Relaxed crystal structures

MoAu3P2 (P4/mmm), relaxed in r2SCAN+rVV10:
{"group": "P4/mmm", "cell": {"a": 3.108, "c": 9.769}, "sites": [["Mo", "1a", 0, 0, 0], ["Au", "1d", 0.5, 0.5, 0.5], ["Au", "2g", 0, 0, 0.3108], ["P", "2h", 0.5, 0.5, 0.1336]]}

MoAu3P2 (P-6m2), relaxed in r2SCAN+rVV10:
{"group": "P-6m2", "cell": {"a": 3.102, "c": 12.306}, "sites": [["Mo", "1a", 0, 0, 0], ["P", "2h", "1/3", "2/3", 0.1316], ["Au", "2h", "1/3", "2/3", 0.3215], ["Au", "1f", "2/3", "1/3", 0.5]]}

MoAu3P2 (Pccm), relaxed in r2SCAN+rVV10:
{"group": "Pccm", "cell": {"a": 8.857, "b": 8.23, "c": 5.941}, "sites": [["Mo", "2f", 0.5, 0, 0.25], ["Mo", "2g", 0, 0.5, 0.25], ["P", "4q", 0.3488, 0.1584, 0], ["P", "4q", 0.8179, 0.3951, 0], ["Au", "4q", 0.0826, 0.2104, 0], ["Au", "4q", 0.7955, 0.1016, 0], ["Au", "4q", 0.5532, 0.3457, 0]]}

MoAu3P2 (Cmc21), relaxed in r2SCAN+rVV10:
{"group": "Cmc2_1", "cell": {"a": 3.12, "b": 25.676, "c": 4.984}, "sites": [["Mo", "4a", 0, 0.0351, 0], ["P", "4a", 0.5, 0.0354, 0.6182], ["P", "4a", 0.5, 0.0867, 0.2664], ["Au", "4a", 0, 0.1426, 0.8548], ["Au", "4a", 0.5, 0.1752, 0.3925], ["Au", "4a", 0, 0.2655, 0.3915]]}

MoAu3P2 (Cm), relaxed in r2SCAN+rVV10:
{"group": "Cm", "cell": {"a": 150.475, "b": 3.122, "c": 4.953, "beta": 89.4}, "sites": [["Mo", "2a", 0.0069, 0, 0], ["Mo", "2a", 0.9934, 0, 0.5059], ["P", "2a", 0.9947, 0.5, 0.1235], ["P", "2a", 0.0053, 0.5, 0.6154], ["P", "2a", 0.0151, 0.5, 0.2968], ["P", "2a", 0.9855, 0.5, 0.7948], ["Mo", "2a", 0.0443, 0.5, -0.0121], ["Mo", "2a", 0.0303, 0.5, 0.4922], ["P", "2a", 0.0322, 0, 0.1088], ["P", "2a", 0.0425, 0, 0.6054], ["P", "2a", 0.0524, 0, 0.2879], ["P", "2a", 0.0223, 0, 0.7983], ["Mo", "2a", 0.0816, 0, -0.0241], ["Mo", "2a", 0.0677, 0, 0.4804], ["P", "2a", 0.0695, 0.5, 0.0969], ["P", "2a", 0.0798, 0.5, 0.5936], ["P", "2a", 0.0897, 0.5, 0.2759], ["P", "2a", 0.0596, 0.5, 0.7854], ["Mo", "2a", 0.1189, 0.5, -0.036], ["Mo", "2a", 0.105, 0.5, 0.4685], ["P", "2a", 0.1068, 0, 0.085], ["P", "2a", 0.1171, 0, 0.5816], ["P", "2a", 0.127, 0, 0.2639], ["P", "2a", 0.0969, 0, 0.7736], ["Mo", "2a", 0.1563, 0, -0.048], ["Mo", "2a", 0.1423, 0, 0.4566], ["P", "2a", 0.1441, 0.5, 0.073], ["P", "2a", 0.1544, 0.5, 0.5698], ["P", "2a", 0.1643, 0.5, 0.2529], ["P", "2a", 0.1342, 0.5, 0.7617], ["Mo", "2a", 0.1932, 0.5, -0.0582], ["Mo", "2a", 0.1797, 0.5, 0.4448], ["P", "2a", 0.1813, 0, 0.0592], ["P", "2a", 0.1919, 0, 0.5604], ["P", "2a", 0.2011, 0, 0.2257], ["P", "2a", 0.1715, 0, 0.7468], ["Au", "2a", 0.2139, 0.5, 0.8601], ["Au", "2a", 0.2156, 0, 0.3812], ["Au", "2a", 0.2304, 0.5, 0.5132], ["Au", "2a", 0.2299, 0, 1.003], ["Au", "2a", 0.2451, 0.5, 0.1475], ["Au", "2a", 0.2454, 0, 0.6504], ["Au", "2a", 0.2604, 0.5, 0.7921], ["Au", "2a", 0.2603, 0, 0.2906], ["Au", "2a", 0.2754, 0.5, 0.434], ["Au", "2a", 0.2754, 0, 0.9345], ["Au", "2a", 0.2905, 0.5, 1.0774], ["Au", "2a", 0.2904, 0, 0.5769], ["Au", "2a", 0.3055, 0.5, 0.7199], ["Au", "2a", 0.3055, 0, 0.2199], ["Au", "2a", 0.3206, 0.5, 0.3629], ["Au", "2a", 0.3206, 0, 0.8626], ["Au", "2a", 0.3356, 0.5, 1.0054], ["Au", "2a", 0.3357, 0, 0.5055], ["Au", "2a", 0.3508, 0.5, 0.6441], ["Au", "2a", 0.3508, 0, 1.1443], ["Au", "2a", 0.366, 0.5, 0.9966], ["Au", "2a", 0.366, 0, 0.4967], ["Au", "2a", 0.3811, 0.5, 0.3455], ["Au", "2a", 0.3811, 0, 0.8457], ["Au", "2a", 0.3961, 0.5, 0.6945], ["Au", "2a", 0.3961, 0, 1.1943], ["Au", "2a", 0.4112, 0.5, 1.0427], ["Au", "2a", 0.4112, 0, 0.5435], ["Au", "2a", 0.4262, 0.5, 0.3926], ["Au", "2a", 0.4263, 0, 0.8911], ["Au", "2a", 0.4414, 0.5, 0.7392], ["Au", "2a", 0.4412, 0, 0.2427], ["Au", "2a", 0.4562, 0.5, 1.0971], ["Au", "2a", 0.4567, 0, 0.5867], ["Au", "2a", 0.4727, 0.5, 0.4355], ["Au", "2a", 0.4709, 0, 0.9578]]}

MoAu3P2 (P21), relaxed in r2SCAN+rVV10:
{"group": "P2_1", "cell": {"a": 5.813, "b": 4.955, "c": 40.69, "beta": 91.24}, "sites": [["Mo", "2a", 0.251, 0.0072, 0.0304], ["Mo", "2a", 0.9076, 0.5072, 0.0443], ["P", "2a", 0.2867, 0.6256, 0.0696], ["P", "2a", 0.5296, 0.3088, 0.0598], ["P", "2a", 0.8725, 0.1258, 0.0052], ["P", "2a", 0.6294, 0.8094, 0.0151], ["Mo", "2a", 0.4096, 0.0058, 0.1052], ["Mo", "2a", 0.0677, 0.5061, 0.1189], ["P", "2a", 0.4465, 0.6231, 0.1442], ["P", "2a", 0.6914, 0.3053, 0.1343], ["P", "2a", 0.0309, 0.1263, 0.08], ["P", "2a", 0.7887, 0.8091, 0.0899], ["Mo", "2a", 0.5691, 0.0023, 0.1795], ["Mo", "2a", 0.2242, 0.5, 0.1924], ["P", "2a", 0.5966, 0.6008, 0.2137], ["P", "2a", 0.8624, 0.2955, 0.2104], ["P", "2a", 0.1907, 0.1265, 0.1555], ["P", "2a", 0.9496, 0.8082, 0.1655], ["Au", "2a", 0.8528, 0.1148, 0.2653], ["Au", "2a", 0.3012, 0.055, 0.2352], ["Au", "2a", 0.5673, 0.6403, 0.2703], ["Au", "2a", 0.0936, 0.6004, 0.2629], ["Au", "2a", 0.3395, 0.4562, 0.3247], ["Au", "2a", 0.8459, 0.4629, 0.3239], ["Au", "2a", 0.1003, -0.0434, 0.3219], ["Au", "2a", 0.5959, -0.0274, 0.3244], ["Au", "2a", 0.3543, 0.7995, 0.3825], ["Au", "2a", 0.8563, 0.795, 0.3829], ["Au", "2a", 0.1036, 0.2942, 0.3822], ["Au", "2a", 0.6053, 0.2976, 0.383], ["Au", "2a", 0.3647, 0.1313, 0.4412], ["Au", "2a", 0.8661, 0.1306, 0.4412], ["Au", "2a", 0.1159, 0.6301, 0.4411], ["Au", "2a", 0.6146, 0.6313, 0.4412], ["Au", "2a", 0.3751, 0.4672, 0.5001], ["Au", "2a", 0.8747, 0.467, 0.4999]]}

MoP2 (P63/mmc), no spin, relaxed in r2SCAN+rVV10:
{"group": "P6_3/mmc", "cell": {"a": 3.352, "c": 10.073}, "sites": [["Mo", "2c", "1/3", "2/3", 0.25], ["P", "4e", 0, 0, 0.1068]]}

MoAu3P2 (P3), relaxed in r2SCAN+rVV10:
{"group": "P3", "cell": {"a": 5.793, "c": 41.694}, "sites": [["Mo", "1a", 0, 0, 0], ["Mo", "1b", "1/3", "2/3", 0.0001], ["Mo", "1c", "2/3", "1/3", -0.0018], ["Mo", "3d", 0.6666, -0.0005, 0.1203], ["Mo", "1a", 0, 0, 0.2413], ["Mo", "1b", "1/3", "2/3", 0.2412], ["Mo", "1c", "2/3", "1/3", 0.2412], ["Mo", "3d", 0.6673, -0.0002, 0.3622], ["P", "3d", 0.3123, -0.0213, 0.9638], ["P", "3d", 0.3379, 0.0047, 0.034], ["P", "3d", 0.3349, 0.0017, 0.0855], ["P", "3d", 0.3338, 0.0005, 0.155], ["P", "3d", 0.3333, 0, 0.2066], ["P", "3d", 0.3335, 0, 0.2761], ["P", "3d", 0.334, 0.0001, 0.3277], ["P", "3d", 0.3376, 0.0004, 0.3976], ["Au", "1a", 0, 0, 0.4557], ["Au", "3d", 0.4745, 0.0003, 0.4525], ["Au", "1b", "1/3", "2/3", 0.5097], ["Au", "3d", 0.8392, 0.6636, 0.511], ["Au", "1c", "2/3", "1/3", 0.5681], ["Au", "3d", 0.166, 0.334, 0.5677], ["Au", "1a", 0, 0, 0.6244], ["Au", "3d", 0.5001, -0.0002, 0.6245], ["Au", "1b", "1/3", "2/3", 0.6813], ["Au", "3d", 0.8333, 0.6671, 0.6813], ["Au", "1c", "2/3", "1/3", 0.738], ["Au", "3d", 0.167, 0.3337, 0.7382], ["Au", "1a", 0, 0, 0.7946], ["Au", "3d", 0.4992, 0.0011, 0.7949], ["Au", "1b", "1/3", "2/3", 0.8513], ["Au", "3d", 0.8418, 0.6631, 0.8523], ["Au", "1c", "2/3", "1/3", 0.9276], ["Au", "3d", 0.1357, 0.3336, 0.9075]]}

MoAu3P2 (Pm), relaxed in r2SCAN+rVV10:
{"group": "Pm", "cell": {"a": 75.13, "b": 3.123, "c": 4.956, "beta": 90.16}, "sites": [["Mo", "1a", 0.0138, 0, 0], ["Mo", "1a", 0.9868, 0, 0.4999], ["P", "1b", 0.9894, 0.5, 0.1177], ["P", "1b", 0.0107, 0.5, 0.6149], ["P", "1b", 0.0303, 0.5, 0.3001], ["P", "1b", 0.9708, 0.5, 0.7847], ["Mo", "1b", 0.0887, 0.5, 0.0029], ["Mo", "1b", 0.0607, 0.5, 0.5016], ["P", "1a", 0.0644, 0, 0.1191], ["P", "1a", 0.0851, 0, 0.6199], ["P", "1a", 0.1048, 0, 0.3062], ["P", "1a", 0.0446, 0, 0.8046], ["Mo", "1a", 0.1634, 0, 0.006], ["Mo", "1a", 0.1355, 0, 0.5048], ["P", "1b", 0.1391, 0.5, 0.1221], ["P", "1b", 0.1598, 0.5, 0.623], ["P", "1b", 0.1796, 0.5, 0.3092], ["P", "1b", 0.1193, 0.5, 0.8067], ["Mo", "1b", 0.2381, 0.5, 0.0091], ["Mo", "1b", 0.2102, 0.5, 0.5079], ["P", "1a", 0.2138, 0, 0.1252], ["P", "1a", 0.2345, 0, 0.6261], ["P", "1a", 0.2543, 0, 0.3123], ["P", "1a", 0.194, 0, 0.8098], ["Mo", "1a", 0.3129, 0, 0.0122], ["Mo", "1a", 0.2849, 0, 0.5111], ["P", "1b", 0.2885, 0.5, 0.1284], ["P", "1b", 0.3092, 0.5, 0.6294], ["P", "1b", 0.329, 0.5, 0.3165], ["P", "1b", 0.2688, 0.5, 0.8131], ["Mo", "1b", 0.3868, 0.5, 0.0169], ["Mo", "1b", 0.3598, 0.5, 0.5144], ["P", "1a", 0.3629, 0, 0.1296], ["P", "1a", 0.3842, 0, 0.6354], ["P", "1a", 0.4027, 0, 0.3041], ["P", "1a", 0.3433, 0, 0.8132], ["Au", "1b", 0.4282, 0.5, 0.941], ["Au", "1a", 0.4317, 0, 0.4626], ["Au", "1b", 0.4613, 0.5, 0.5976], ["Au", "1a", 0.4602, 0, 0.0873], ["Au", "1b", 0.4907, 0.5, 0.2358], ["Au", "1a", 0.4912, 0, 0.7395], ["Au", "1b", 0.5212, 0.5, 0.885], ["Au", "1a", 0.521, 0, 0.3838], ["Au", "1b", 0.5512, 0.5, 0.532], ["Au", "1a", 0.5513, 0, 0.0329], ["Au", "1b", 0.5814, 0.5, 0.1807], ["Au", "1a", 0.5814, 0, 0.6803], ["Au", "1b", 0.6115, 0.5, 0.8287], ["Au", "1a", 0.6116, 0, 0.3287], ["Au", "1b", 0.6417, 0.5, 0.477], ["Au", "1a", 0.6417, 0, 0.9768], ["Au", "1b", 0.6719, 0.5, 0.1249], ["Au", "1a", 0.6719, 0, 0.6246], ["Au", "1b", 0.702, 0.5, 0.7728], ["Au", "1a", 0.702, 0, 0.2727], ["Au", "1b", 0.7322, 0.5, 0.4206], ["Au", "1a", 0.7322, 0, 0.9205], ["Au", "1b", 0.7623, 0.5, 0.0684], ["Au", "1a", 0.7623, 0, 0.5685], ["Au", "1b", 0.7925, 0.5, 0.7163], ["Au", "1a", 0.7924, 0, 0.2165], ["Au", "1b", 0.8226, 0.5, 0.3638], ["Au", "1a", 0.8226, 0, 0.865], ["Au", "1b", 0.8529, 0.5, 1.013], ["Au", "1a", 0.8526, 0, 0.5126], ["Au", "1b", 0.8827, 0.5, 0.6579], ["Au", "1a", 0.8831, 0, 0.1619], ["Au", "1b", 0.9135, 0.5, 0.3121], ["Au", "1a", 0.9126, 0, 0.8021], ["Au", "1b", 0.9422, 0.5, 0.9623], ["Au", "1a", 0.9457, 0, 0.4388]]}

MoAu3P2 (Cm), relaxed in r2SCAN+rVV10:
{"group": "Cm", "cell": {"a": 148.633, "b": 3.137, "c": 4.961, "beta": 90.07}, "sites": [["Mo", "2a", 0.007, 0, 0], ["P", "2a", 0.0057, 0.5, 0.6391], ["P", "2a", 0.0149, 0.5, 0.2981], ["Mo", "2a", 0.0444, 0.5, 0.01], ["Mo", "2a", 0.0303, 0.5, 0.5096], ["P", "2a", 0.0322, 0, 0.1288], ["P", "2a", 0.0425, 0, 0.6272], ["P", "2a", 0.0525, 0, 0.3131], ["P", "2a", 0.0222, 0, 0.8158], ["Mo", "2a", 0.0821, 0, 0.0112], ["Mo", "2a", 0.068, 0, 0.5106], ["P", "2a", 0.0698, 0.5, 0.1284], ["P", "2a", 0.0803, 0.5, 0.6289], ["P", "2a", 0.0903, 0.5, 0.3141], ["P", "2a", 0.0599, 0.5, 0.8126], ["Mo", "2a", 0.1198, 0.5, 0.0128], ["Mo", "2a", 0.1057, 0.5, 0.5123], ["P", "2a", 0.1076, 0, 0.1301], ["P", "2a", 0.118, 0, 0.6305], ["P", "2a", 0.128, 0, 0.3158], ["P", "2a", 0.0976, 0, 0.8145], ["Mo", "2a", 0.1576, 0, 0.0142], ["Mo", "2a", 0.1435, 0, 0.5137], ["P", "2a", 0.1453, 0.5, 0.1315], ["P", "2a", 0.1558, 0.5, 0.6318], ["P", "2a", 0.1657, 0.5, 0.3168], ["P", "2a", 0.1353, 0.5, 0.8159], ["Mo", "2a", 0.1954, 0.5, 0.0163], ["Mo", "2a", 0.1812, 0.5, 0.5156], ["P", "2a", 0.1831, 0, 0.1329], ["P", "2a", 0.1934, 0, 0.6356], ["P", "2a", 0.2034, 0, 0.3235], ["P", "2a", 0.173, 0, 0.818], ["Mo", "2a", 0.2186, 0, 0.5067], ["P", "2a", 0.2198, 0.5, 0.1472], ["P", "2a", 0.2107, 0.5, 0.8049], ["Au", "2a", 0.2342, 0.5, 0.6036], ["Au", "2a", 0.2328, 0, 0.0836], ["Au", "2a", 0.2486, 0.5, 0.224], ["Au", "2a", 0.2492, 0, 0.7329], ["Au", "2a", 0.2643, 0.5, 0.8749], ["Au", "2a", 0.264, 0, 0.3726], ["Au", "2a", 0.2793, 0.5, 0.52], ["Au", "2a", 0.2794, 0, 0.0228], ["Au", "2a", 0.2945, 0.5, 0.1689], ["Au", "2a", 0.2945, 0, 0.6694], ["Au", "2a", 0.3097, 0.5, 0.8156], ["Au", "2a", 0.3097, 0, 0.3165], ["Au", "2a", 0.3249, 0.5, 0.4634], ["Au", "2a", 0.3248, 0, 0.9637], ["Au", "2a", 0.34, 0.5, 0.1105], ["Au", "2a", 0.34, 0, 0.6111], ["Au", "2a", 0.3552, 0.5, 0.7579], ["Au", "2a", 0.3552, 0, 0.2582], ["Au", "2a", 0.3704, 0.5, 0.4052], ["Au", "2a", 0.3704, 0, 0.9054], ["Au", "2a", 0.3855, 0.5, 0.0523], ["Au", "2a", 0.3855, 0, 0.5527], ["Au", "2a", 0.4007, 0.5, 0.6997], ["Au", "2a", 0.4007, 0, 0.1997], ["Au", "2a", 0.4159, 0.5, 0.347], ["Au", "2a", 0.4159, 0, 0.8474], ["Au", "2a", 0.4311, 0.5, -0.0058], ["Au", "2a", 0.431, 0, 0.4941], ["Au", "2a", 0.4462, 0.5, 0.6411], ["Au", "2a", 0.4463, 0, 0.1428], ["Au", "2a", 0.4615, 0.5, 0.2907], ["Au", "2a", 0.4613, 0, 0.7884], ["Au", "2a", 0.4764, 0.5, 0.9291], ["Au", "2a", 0.4769, 0, 0.4419], ["Au", "2a", 0.493, 0.5, 0.5525], ["Au", "2a", 0.4912, 0, 0.072]]}

MoAu3P2 (Cm), relaxed in r2SCAN+rVV10:
{"group": "Cm", "cell": {"a": 11.226, "b": 3.154, "c": 70.848, "beta": 90.61}, "sites": [["Mo", "2a", 0.0938, 0, 0], ["P", "2a", 0.4356, 0, 0.0084], ["P", "2a", 0.2945, 0, 0.9872], ["Mo", "2a", 0.9083, 0, 0.0353], ["P", "2a", 0.5708, 0, 0.0435], ["P", "2a", 0.6981, 0, 0.0209], ["Mo", "2a", 0.0959, 0, 0.0704], ["P", "2a", 0.434, 0, 0.0786], ["P", "2a", 0.3009, 0, 0.0563], ["Mo", "2a", 0.9117, 0, 0.1055], ["P", "2a", 0.5747, 0, 0.1138], ["P", "2a", 0.705, 0, 0.0916], ["Mo", "2a", 0.1008, 0, 0.1406], ["P", "2a", 0.4389, 0, 0.1489], ["P", "2a", 0.3056, 0, 0.1267], ["Mo", "2a", 0.9164, 0, 0.1758], ["P", "2a", 0.5794, 0, 0.1841], ["P", "2a", 0.7098, 0, 0.1619], ["Mo", "2a", 0.1056, 0, 0.2109], ["P", "2a", 0.4437, 0, 0.2193], ["P", "2a", 0.3103, 0, 0.1971], ["Mo", "2a", 0.9212, 0, 0.2461], ["P", "2a", 0.5842, 0, 0.2544], ["P", "2a", 0.7146, 0, 0.2322], ["Mo", "2a", 0.1103, 0, 0.2812], ["P", "2a", 0.4484, 0, 0.2896], ["P", "2a", 0.315, 0, 0.2674], ["Mo", "2a", 0.9259, 0, 0.3164], ["P", "2a", 0.5891, 0, 0.3248], ["P", "2a", 0.7194, 0, 0.3025], ["Mo", "2a", 0.1152, 0, 0.3515], ["P", "2a", 0.4531, 0, 0.3601], ["P", "2a", 0.3204, 0, 0.3377], ["Mo", "2a", 0.931, 0, 0.387], ["P", "2a", 0.5972, 0, 0.3949], ["P", "2a", 0.726, 0, 0.3726], ["Mo", "2a", 0.1173, 0, 0.4206], ["P", "2a", 0.4679, 0, 0.4293], ["P", "2a", 0.3232, 0, 0.4086], ["Au", "2a", 0.722, 0, 0.4482], ["Au", "2a", -0.0225, 0, 0.4565], ["Au", "2a", 0.3107, 0, 0.4773], ["Au", "2a", 0.6018, 0, 0.4848], ["Au", "2a", 0.9297, 0, 0.5037], ["Au", "2a", 0.2232, 0, 0.5146], ["Au", "2a", 0.5438, 0, 0.5309], ["Au", "2a", 0.8464, 0, 0.5427], ["Au", "2a", 0.1627, 0, 0.5579], ["Au", "2a", 0.4685, 0, 0.5707], ["Au", "2a", 0.7823, 0, 0.5851], ["Au", "2a", 0.0908, 0, 0.5983], ["Au", "2a", 0.403, 0, 0.6124], ["Au", "2a", 0.7126, 0, 0.6259], ["Au", "2a", 0.0241, 0, 0.6398], ["Au", "2a", 0.3343, 0, 0.6534], ["Au", "2a", 0.6457, 0, 0.6672], ["Au", "2a", 0.9562, 0, 0.6809], ["Au", "2a", 0.2672, 0, 0.6946], ["Au", "2a", 0.5778, 0, 0.7083], ["Au", "2a", 0.8886, 0, 0.7221], ["Au", "2a", 0.1992, 0, 0.7358], ["Au", "2a", 0.5099, 0, 0.7496], ["Au", "2a", 0.8207, 0, 0.7633], ["Au", "2a", 0.1316, 0, 0.777], ["Au", "2a", 0.4424, 0, 0.7907], ["Au", "2a", 0.7529, 0, 0.8045], ["Au", "2a", 0.0637, 0, 0.8182], ["Au", "2a", 0.3741, 0, 0.8319], ["Au", "2a", 0.6855, 0, 0.8457], ["Au", "2a", -0.0043, 0, 0.8593], ["Au", "2a", 0.3072, 0, 0.8733], ["Au", "2a", 0.6163, 0, 0.8867], ["Au", "2a", 0.929, 0, 0.9008], ["Au", "2a", 0.2356, 0, 0.914], ["Au", "2a", 0.5514, 0, 0.9287], ["Au", "2a", 0.8544, 0, 0.9408], ["Au", "2a", 0.1724, 0, 0.9577], ["Au", "2a", 0.4755, 0, 0.9679]]}

MoAu3P2 (P21/m), relaxed in r2SCAN+rVV10:
{"group": "P2_1/m", "cell": {"a": 5.641, "b": 3.227, "c": 45.59, "beta": 91.08}, "sites": [["Mo", "2e", 0.0907, 0.25, 0.0559], ["Mo", "2e", 0.103, 0.25, 0.1252], ["Mo", "2e", 0.3995, 0.25, 0.8745], ["Mo", "2e", 0.4081, 0.25, 0.944], ["Au", "2e", 0.1032, 0.25, 0.3555], ["Au", "2e", 0.1138, 0.25, 0.4371], ["Au", "2e", 0.1279, 0.25, 0.5209], ["Au", "2e", 0.1466, 0.25, 0.6051], ["Au", "2e", 0.5996, 0.25, 0.3514], ["Au", "2e", 0.6167, 0.25, 0.4374], ["Au", "2e", 0.6284, 0.25, 0.521], ["Au", "2e", 0.638, 0.25, 0.6039], ["Au", "2e", 0.6953, 0.25, 0.6885], ["Au", "2e", 0.7296, 0.25, 0.7886], ["Au", "2e", 0.7845, 0.25, 0.2102], ["Au", "2e", 0.8886, 0.25, 0.3019], ["P", "2e", 0.5912, 0.25, 0.7389], ["P", "2e", 0.6704, 0.25, 0.2591], ["P", "2e", 0.7291, 0.25, 0.8401], ["P", "2e", 0.7359, 0.25, 0.9094], ["P", "2e", 0.746, 0.25, 0.9765], ["P", "2e", 0.7537, 0.25, 0.0234], ["P", "2e", 0.7637, 0.25, 0.0909], ["P", "2e", 0.7772, 0.25, 0.1593]]}

MoAu3P2 (P21/m), no spin, relaxed in r2SCAN+rVV10:
{"group": "P2_1/m", "cell": {"a": 5.697, "b": 3.259, "c": 66.572, "beta": 90.75}, "sites": [["Mo", "2e", 0.4228, 0.25, 0.0383], ["Mo", "2e", 0.9228, 0.75, 0.0383], ["Mo", "2e", 0.0997, 0.25, 0.1146], ["Mo", "2e", 0.6007, 0.75, 0.1147], ["Mo", "2e", 0.1085, 0.25, 0.1618], ["Mo", "2e", 0.606, 0.75, 0.162], ["P", "2e", 0.752, 0.25, 0.0161], ["P", "2e", 0.252, 0.75, 0.0161], ["P", "2e", 0.7587, 0.25, 0.0604], ["P", "2e", 0.2588, 0.75, 0.0604], ["P", "2e", 0.7642, 0.25, 0.0926], ["P", "2e", 0.2645, 0.75, 0.0926], ["P", "2e", 0.7709, 0.25, 0.1385], ["P", "2e", 0.2714, 0.75, 0.1383], ["P", "2e", 0.7812, 0.25, 0.1849], ["P", "2e", 0.2744, 0.75, 0.1853], ["P", "2e", 0.667, 0.25, 0.2531], ["P", "2e", 0.4088, 0.75, 0.2544], ["Au", "2e", 0.7861, 0.25, 0.2197], ["Au", "2e", 0.2713, 0.75, 0.2205], ["Au", "2e", 0.8849, 0.25, 0.2822], ["Au", "2e", 0.2964, 0.75, 0.2887], ["Au", "2e", 0.0973, 0.25, 0.3187], ["Au", "2e", 0.5928, 0.25, 0.3156], ["Au", "2e", 0.8447, 0.75, 0.3449], ["Au", "2e", 0.3551, 0.75, 0.3458], ["Au", "2e", 0.1038, 0.25, 0.3733], ["Au", "2e", 0.6069, 0.25, 0.3736], ["Au", "2e", 0.8604, 0.75, 0.4016], ["Au", "2e", 0.3593, 0.75, 0.4015], ["Au", "2e", 0.1144, 0.25, 0.4297], ["Au", "2e", 0.614, 0.25, 0.4297], ["Au", "2e", 0.3685, 0.75, 0.4578], ["Au", "2e", 0.8685, 0.75, 0.4578], ["Au", "2e", 0.1229, 0.25, 0.4859], ["Au", "2e", 0.6227, 0.25, 0.4859]]}
